Relaxed structures: P63/mmc Lu(0001) on 4H SiC(0001)B

3 cells of Lu(0001) on 4 of SiC(0001)B, with [01-10] along [11-20]; the film is strained by +1.4% and +1.4% in the plane and −0.7% along its normal. The learned potential PET-MAD placed the film on the substrate, for up to three pairs of terminations. DFT then relaxed up to 6 Å on each side of the interface, with the rest of the substrate held and the rest of the film rigid, and the same atoms of each slab alone.

The interface (40 C, 15 Lu and 40 Si atoms), relaxed in r2SCAN+rVV10:
95
Lattice="6.1479 0 0 3.074 5.3243 0 0 0 50.4" pbc="T T F"
Si 4.613 2.718 7.324
Si 3.12 5.3 7.324
Si 6.101 5.298 7.326
C 4.61 0.888 7.547
C 1.537 0.869 7.576
C 3.093 3.561 7.577
C 6.135 3.558 7.575
Si 1.537 0.919 9.439
Si 3.049 3.534 9.439
Si 6.177 3.534 9.438
Si 4.612 0.889 9.55
C 1.538 2.662 10.105
C 4.612 2.668 10.086
C 3.079 5.322 10.086
C 6.144 5.322 10.085
Si 0 0 11.986
Si 3.074 0 11.986
Si 1.537 2.662 11.986
Si 4.611 2.662 11.986
C 3.074 1.775 12.609
C 6.148 1.775 12.609
C 4.611 4.437 12.609
C 7.685 4.437 12.609
Si 3.074 1.775 14.501
Si 6.148 1.775 14.501
Si 4.611 4.437 14.501
Si 7.685 4.437 14.501
C 0 0 15.132
C 3.074 0 15.132
C 1.537 2.662 15.132
C 4.611 2.662 15.132
Si 0 0 17.018
Si 3.074 0 17.018
Si 1.537 2.662 17.018
Si 4.611 2.662 17.018
C 1.537 0.887 17.641
C 4.611 0.887 17.641
C 3.074 3.549 17.641
C 6.148 3.549 17.641
Si 1.537 0.887 19.533
Si 4.611 0.887 19.533
Si 3.074 3.549 19.533
Si 6.148 3.549 19.533
C 0 0 20.163
C 3.074 0 20.163
C 1.537 2.662 20.163
C 4.611 2.662 20.163
Si 0 0 22.049
Si 3.074 0 22.049
Si 1.537 2.662 22.049
Si 4.611 2.662 22.049
C 3.074 1.775 22.672
C 6.148 1.775 22.672
C 4.611 4.437 22.672
C 7.685 4.437 22.672
Si 3.074 1.775 24.564
Si 6.148 1.775 24.564
Si 4.611 4.437 24.564
Si 7.685 4.437 24.564
C 0 0 25.195
C 3.074 0 25.195
C 1.537 2.662 25.195
C 4.611 2.662 25.195
Si 3.074 0 27.088
Si 6.146 0.001 27.082
Si 1.538 2.661 27.082
Si 4.612 2.664 27.082
C 1.54 0.881 27.712
C 4.604 0.889 27.712
C 3.074 3.55 27.663
C 6.153 3.555 27.712
Si 3.074 3.55 29.547
Si 1.519 0.913 29.614
Si 4.642 0.891 29.614
Si 6.135 3.521 29.614
C 1.572 2.665 30.226
C 4.591 2.692 30.224
C 3.058 5.293 30.224
C 3.074 0 30.347
Lu 3.505 1.789 32.088
Lu 7.473 4.052 32.095
Lu 4.376 4.811 32.095
Si 6.141 1.777 33.262
Lu 5.123 0.019 35.185
Lu 2.029 1.784 35.179
Lu 5.126 3.539 35.182
Lu 1.021 0.004 37.963
Lu 4.095 1.779 37.963
Lu 7.169 3.554 37.963
Lu 2.044 1.774 40.654
Lu 5.118 3.548 40.654
Lu 8.192 5.323 40.654
Lu 4.093 1.764 43.258
Lu 7.167 3.539 43.258
Lu 4.092 5.313 43.258

The slab of 4H SiC(0001)B alone (40 C and 40 Si atoms), relaxed in r2SCAN+rVV10:
80
Lattice="6.1479 0 0 3.074 5.3243 0 0 0 38.4" pbc="T T F"
Si 4.613 2.718 7.284
Si 3.12 5.3 7.284
Si 6.101 5.298 7.286
C 1.537 0.869 7.536
C 4.61 0.888 7.507
C 3.093 3.561 7.537
C 6.135 3.558 7.535
Si 1.537 0.919 9.399
Si 3.049 3.534 9.399
Si 6.177 3.534 9.398
Si 4.612 0.889 9.51
C 4.612 2.668 10.046
C 3.079 5.322 10.045
C 6.144 5.322 10.045
C 1.538 2.662 10.065
Si 0 0 11.946
Si 3.074 0 11.946
Si 1.537 2.662 11.946
Si 4.611 2.662 11.946
C 3.074 1.775 12.569
C 6.148 1.775 12.569
C 4.611 4.437 12.569
C 7.685 4.437 12.569
Si 3.074 1.775 14.461
Si 6.148 1.775 14.461
Si 4.611 4.437 14.461
Si 7.685 4.437 14.461
C 0 0 15.092
C 3.074 0 15.092
C 1.537 2.662 15.092
C 4.611 2.662 15.092
Si 0 0 16.977
Si 3.074 0 16.977
Si 1.537 2.662 16.977
Si 4.611 2.662 16.977
C 1.537 0.887 17.601
C 4.611 0.887 17.601
C 3.074 3.549 17.601
C 6.148 3.549 17.601
Si 1.537 0.887 19.492
Si 4.611 0.887 19.492
Si 3.074 3.549 19.492
Si 6.148 3.549 19.492
C 0 0 20.123
C 3.074 0 20.123
C 1.537 2.662 20.123
C 4.611 2.662 20.123
Si 0 0 22.009
Si 3.074 0 22.009
Si 1.537 2.662 22.009
Si 4.611 2.662 22.009
C 3.074 1.775 22.632
C 6.148 1.775 22.632
C 4.611 4.437 22.632
C 7.685 4.437 22.632
Si 3.074 1.775 24.524
Si 6.148 1.775 24.524
Si 4.611 4.437 24.524
Si 7.685 4.437 24.524
C 0 0 25.154
C 3.074 0 25.154
C 1.537 2.662 25.154
C 4.611 2.662 25.154
Si 3.074 0 27.022
Si 1.547 2.668 27.056
Si 4.601 2.668 27.056
Si 3.074 5.312 27.056
C 1.532 0.89 27.617
C 4.617 0.89 27.617
C 6.148 3.543 27.617
C 3.074 3.549 27.782
Si 1.634 0.831 29.491
Si 4.515 0.831 29.491
Si 6.149 3.66 29.491
Si 3.075 3.549 29.81
C 3.074 -0.001 30.117
C 6.148 0.103 30.189
C 4.701 2.61 30.189
C 7.596 2.61 30.189
Si 6.149 1.774 31.081

The strained slab of P63/mmc Lu(0001) alone (15 Lu atoms), relaxed in r2SCAN+rVV10:
15
Lattice="6.1479 0 0 3.074 5.3243 0 0 0 24" pbc="T T F"
Lu 0.989 0.043 6.635
Lu 4.062 1.818 6.636
Lu 7.136 3.593 6.636
Lu 5.094 0.034 9.289
Lu 2.02 1.809 9.289
Lu 5.094 3.584 9.289
Lu 0.996 0.035 12.003
Lu 4.07 1.81 12.003
Lu 7.144 3.585 12.003
Lu 5.094 0.029 14.694
Lu 2.02 1.804 14.694
Lu 5.094 3.579 14.694
Lu 0.994 0.02 17.298
Lu 4.068 1.795 17.298
Lu 7.142 3.569 17.298

The interface (40 C, 15 Lu and 40 Si atoms), relaxed in r2SCAN+rVV10:
95
Lattice="6.1479 0 0 3.074 5.3243 0 0 0 50.4" pbc="T T F"
Si 1.573 0.908 7.404
Si 4.57 0.908 7.406
Si 3.072 3.503 7.403
C 3.072 0.026 7.688
C 1.562 2.645 7.694
C 4.585 2.647 7.689
C 9.22 5.322 7.653
Si 4.617 2.666 9.573
Si 7.678 2.666 9.575
Si 6.146 5.317 9.573
Si 6.146 0 9.666
C 3.073 1.774 10.225
C 6.147 1.779 10.207
C 4.613 4.434 10.206
C 7.68 4.435 10.206
Si 3.074 1.775 12.111
Si 6.148 1.775 12.111
Si 4.611 4.437 12.111
Si 7.685 4.437 12.111
C 0 0 12.742
C 3.074 0 12.742
C 1.537 2.662 12.742
C 4.611 2.662 12.742
Si 0 0 14.628
Si 3.074 0 14.628
Si 1.537 2.662 14.628
Si 4.611 2.662 14.628
C 1.537 0.887 15.251
C 4.611 0.887 15.251
C 3.074 3.549 15.251
C 6.148 3.549 15.251
Si 1.537 0.887 17.143
Si 4.611 0.887 17.143
Si 3.074 3.549 17.143
Si 6.148 3.549 17.143
C 0 0 17.773
C 3.074 0 17.773
C 1.537 2.662 17.773
C 4.611 2.662 17.773
Si 0 0 19.659
Si 3.074 0 19.659
Si 1.537 2.662 19.659
Si 4.611 2.662 19.659
C 3.074 1.775 20.282
C 6.148 1.775 20.282
C 4.611 4.437 20.282
C 7.685 4.437 20.282
Si 3.074 1.775 22.174
Si 6.148 1.775 22.174
Si 4.611 4.437 22.174
Si 7.685 4.437 22.174
C 0 0 22.805
C 3.074 0 22.805
C 1.537 2.662 22.805
C 4.611 2.662 22.805
Si 0 0 24.69
Si 3.074 0 24.69
Si 1.537 2.662 24.69
Si 4.611 2.662 24.69
C 1.537 0.887 25.314
C 4.611 0.887 25.314
C 3.074 3.549 25.314
C 6.148 3.549 25.314
Si 1.534 0.887 27.205
Si 4.61 0.887 27.216
Si 3.075 3.547 27.206
Si 6.148 3.551 27.202
C 3.064 0 27.847
C 4.617 2.668 27.847
C 7.683 2.661 27.796
C 3.077 5.316 27.847
Si 6.125 0.023 29.745
Si 4.598 2.633 29.742
Si 7.682 2.667 29.675
Si 6.181 5.322 29.739
C 3.053 1.803 30.339
C 7.668 4.405 30.343
C 6.185 1.778 30.355
C 4.608 4.432 30.472
Lu 1.916 0.903 32.151
Lu 5.888 3.147 32.25
Lu 2.794 3.93 32.251
Si 4.529 0.879 33.39
Lu 6.598 0.887 35.279
Lu 3.558 2.64 35.332
Lu 6.626 4.452 35.331
Lu 2.53 0.877 38.093
Lu 5.604 2.652 38.093
Lu 8.678 4.427 38.093
Lu 6.628 0.872 40.785
Lu 3.554 2.647 40.785
Lu 6.628 4.421 40.785
Lu 2.528 0.862 43.388
Lu 5.602 2.637 43.388
Lu 8.676 4.412 43.388

The interface (40 C, 15 Lu and 40 Si atoms), relaxed in r2SCAN+rVV10:
95
Lattice="6.1479 0 0 3.074 5.3243 0 0 0 50.4" pbc="T T F"
C 7.685 4.431 6.658
Si 4.61 0.685 7.77
Si 2.901 3.646 7.769
Si 6.318 3.648 7.773
C 4.608 2.66 8.128
Si 1.534 0.886 8.347
C 0.013 0.008 8.608
C 3.054 0.009 8.609
C 1.534 2.643 8.61
Si 4.61 2.663 10.296
Si 7.682 2.668 10.482
Si 6.152 5.321 10.483
Si 9.212 5.32 10.483
C 3.091 1.785 11.034
C 6.128 1.784 11.033
C 4.608 4.417 11.033
C 7.682 4.436 11.07
Si 3.074 1.775 12.945
Si 6.148 1.775 12.945
Si 4.611 4.437 12.945
Si 7.685 4.437 12.945
C 0 0 13.576
C 3.074 0 13.576
C 1.537 2.662 13.576
C 4.611 2.662 13.576
Si 0 0 15.461
Si 3.074 0 15.461
Si 1.537 2.662 15.461
Si 4.611 2.662 15.461
C 1.537 0.887 16.084
C 4.611 0.887 16.084
C 3.074 3.549 16.084
C 6.148 3.549 16.084
Si 1.537 0.887 17.976
Si 4.611 0.887 17.976
Si 3.074 3.549 17.976
Si 6.148 3.549 17.976
C 0 0 18.607
C 3.074 0 18.607
C 1.537 2.662 18.607
C 4.611 2.662 18.607
Si 0 0 20.493
Si 3.074 0 20.493
Si 1.537 2.662 20.493
Si 4.611 2.662 20.493
C 3.074 1.775 21.116
C 6.148 1.775 21.116
C 4.611 4.437 21.116
C 7.685 4.437 21.116
Si 3.074 1.775 23.008
Si 6.148 1.775 23.008
Si 4.611 4.437 23.008
Si 7.685 4.437 23.008
C 0 0 23.639
C 3.074 0 23.639
C 1.537 2.662 23.639
C 4.611 2.662 23.639
Si 0 0 25.524
Si 3.074 0 25.524
Si 1.537 2.662 25.524
Si 4.611 2.662 25.524
C 4.614 0.887 26.147
C 6.15 3.547 26.145
C 3.073 3.551 26.15
C 1.532 0.89 26.151
Si 4.615 0.886 28.038
Si 6.152 3.546 28.035
Si 3.072 3.553 28.045
Si 1.521 0.895 28.051
C 3.066 0.002 28.627
C 1.541 2.67 28.691
C 4.611 2.664 28.655
C 9.216 5.319 28.7
Si 3.046 0.02 30.479
Si 4.644 2.649 30.524
Si 1.575 2.711 30.613
Si 9.18 5.273 30.628
C 3.127 1.731 31.255
C 6.123 1.807 31.258
C 4.674 4.417 31.271
Lu 7.275 4.6 32.844
Lu 1.305 1.01 32.967
Lu 4.251 2.837 33.178
Lu 5.295 1.019 35.79
Lu 2.172 2.868 35.771
Lu 5.325 4.633 35.814
Lu 1.197 1.044 38.475
Lu 4.271 2.819 38.475
Lu 7.345 4.593 38.475
Lu 5.295 1.038 41.166
Lu 2.221 2.813 41.166
Lu 5.295 4.588 41.166
Lu 1.195 1.029 43.77
Lu 4.269 2.803 43.77
Lu 7.343 4.578 43.77
